Relaxed structures: P4/mmm NbRu(101) on P6/mmm NbB2(10-11)

4 cells of NbRu(101) on 4 of NbB2(10-11), with [10-1] along [2-1-1-3]; the film is strained by +0.0% and −4.5% in the plane and +2.5% along its normal. The learned potential PET-MAD placed the film on the substrate, for up to three pairs of terminations. DFT then relaxed up to 6 Å on each side of the interface, with the rest of the substrate held and the rest of the film rigid, and the same atoms of each slab alone.

The interface (48 B, 48 Nb and 24 Ru atoms), relaxed in r2SCAN+rVV10:
120
Lattice="1.5491 4.2684 0 -10.8438 4.2684 0 0 0 38.4" pbc="T T F"
B -3.097 1.913 6.856
B 0.002 1.913 6.856
B -7.744 6.182 6.856
B -4.646 6.182 6.856
Nb -9.293 4.39 7.247
Nb -6.194 4.39 7.247
Nb -3.096 4.39 7.247
Nb 0.002 4.39 7.247
B -4.646 2.544 7.263
B -1.548 2.544 7.263
B -9.294 6.812 7.263
B -6.196 6.812 7.263
B -7.745 3.641 8.885
B -4.646 3.641 8.885
B -1.548 3.641 8.885
B -9.294 7.91 8.885
Nb -3.097 1.806 9.249
Nb 0.001 1.806 9.249
Nb -7.744 6.074 9.249
Nb -4.646 6.074 9.249
B -9.295 4.215 9.578
B -6.196 4.215 9.578
B -3.098 4.215 9.578
B 0 4.215 9.578
B -1.549 1.079 10.975
B -9.295 5.347 10.975
B -6.197 5.347 10.975
B -3.098 5.347 10.975
Nb -7.745 3.492 11.324
Nb -4.647 3.492 11.324
Nb -1.548 3.492 11.324
Nb -9.294 7.761 11.324
B -3.098 1.624 11.674
B 0 1.624 11.674
B -7.746 5.892 11.674
B -4.647 5.892 11.674
B -6.197 2.748 13.065
B -3.098 2.748 13.065
B 0 2.748 13.065
B -7.746 7.016 13.065
Nb -1.554 0.912 13.398
Nb -9.291 5.176 13.407
Nb -6.2 5.186 13.41
Nb -3.102 5.177 13.397
B -7.743 3.319 13.767
B -4.648 3.312 13.763
B -1.549 3.307 13.758
B -9.297 7.586 13.763
B 0.004 0.207 15.138
B -1.56 4.442 15.117
B -4.661 4.453 15.139
B -7.746 4.473 15.172
Nb -6.201 2.597 15.512
Nb -3.118 2.563 15.492
Nb 0.001 2.611 15.509
Nb -7.74 6.891 15.499
B -1.552 0.753 15.847
B -3.127 5.003 15.83
B -9.288 5.048 15.857
B -6.198 5.033 15.862
B -4.648 1.841 17.299
B -9.28 6.212 17.337
B -6.165 6.193 17.293
B -1.562 1.836 17.369
Nb -1.6 4.238 17.424
Nb 0.005 0.111 17.476
Nb -4.649 4.299 17.515
Nb -7.731 4.362 17.561
B -7.713 6.771 17.876
B -3.116 2.288 18.037
B -6.151 2.466 18.015
B 0.008 2.503 18.094
Nb -3.256 5.562 19.721
Nb -6.19 6.26 19.671
Nb -0.494 4.308 19.919
Nb -8.759 7.28 19.878
Ru -2.7 2.983 20.058
Ru -5.594 3.723 20.081
Ru -0.061 1.528 20.162
Ru -8.268 4.633 20.329
Nb -4.115 3.259 22.204
Ru -1.986 4.9 22.231
Ru -4.723 5.858 22.194
Nb -1.43 2.185 22.265
Ru 0.696 3.728 22.321
Nb -6.841 4.21 22.32
Ru -7.46 6.849 22.315
Nb -9.588 5.279 22.373
Ru -0.086 1.6 24.515
Ru -2.778 2.687 24.474
Ru -5.462 3.741 24.492
Ru -8.198 4.776 24.522
Nb -0.692 4.325 24.635
Nb -3.372 5.388 24.6
Nb -6.055 6.407 24.646
Nb -8.801 7.477 24.678
Nb -1.232 2.571 26.895
Nb -3.943 3.638 26.895
Ru 0.898 4.172 26.895
Nb -6.654 4.705 26.895
Ru -1.812 5.239 26.895
Nb -9.365 5.773 26.895
Ru -4.523 6.306 26.895
Ru -7.234 7.373 26.895
Nb -1.778 0.871 29.17
Nb -4.489 1.938 29.17
Nb -7.2 3.006 29.17
Nb -9.911 4.073 29.17
Ru 0.339 2.518 29.388
Ru -2.372 3.585 29.388
Ru -5.083 4.652 29.388
Ru -7.794 5.719 29.388
Ru -0.42 0.368 31.329
Ru -3.131 1.435 31.329
Ru -5.842 2.502 31.329
Ru -8.553 3.57 31.329
Nb -1.013 3.023 31.586
Nb -3.724 4.09 31.586
Nb -6.435 5.158 31.586
Nb -9.146 6.225 31.586

The strained slab of P4/mmm NbRu(101) alone (24 Nb and 24 Ru atoms), relaxed in r2SCAN+rVV10:
48
Lattice="1.5491 4.2684 0 -10.8438 4.2684 0 0 0 25.6" pbc="T T F"
Nb -0.593 4.281 6.976
Nb -3.304 5.347 6.976
Nb -6.015 6.414 6.976
Nb -8.726 7.482 6.976
Ru -0.002 1.623 7.199
Ru -2.713 2.691 7.199
Ru -5.425 3.756 7.2
Ru -8.135 4.824 7.2
Nb -1.368 2.135 9.327
Nb -4.079 3.201 9.327
Ru 0.77 3.741 9.301
Nb -6.79 4.268 9.327
Ru -1.941 4.808 9.301
Nb -9.501 5.336 9.327
Ru -4.652 5.875 9.301
Ru -7.363 6.942 9.301
Ru 0.001 1.6 11.536
Ru -2.709 2.667 11.536
Ru -5.421 3.734 11.536
Ru -8.132 4.801 11.536
Nb -0.592 4.288 11.707
Nb -3.302 5.355 11.707
Nb -6.013 6.422 11.707
Nb -8.725 7.489 11.707
Nb -1.145 2.594 13.948
Nb -3.856 3.661 13.948
Ru 0.985 4.194 13.948
Nb -6.567 4.728 13.948
Ru -1.726 5.261 13.948
Nb -9.278 5.795 13.948
Ru -4.437 6.328 13.948
Ru -7.148 7.395 13.948
Nb -1.692 0.894 16.223
Nb -4.402 1.961 16.223
Nb -7.113 3.028 16.223
Nb -9.824 4.095 16.223
Ru 0.426 2.54 16.44
Ru -2.285 3.607 16.44
Ru -4.996 4.674 16.44
Ru -7.707 5.741 16.44
Ru -0.333 0.39 18.382
Ru -3.044 1.458 18.382
Ru -5.755 2.525 18.382
Ru -8.466 3.592 18.382
Nb -0.926 3.046 18.639
Nb -3.637 4.113 18.639
Nb -6.348 5.18 18.639
Nb -9.059 6.247 18.639
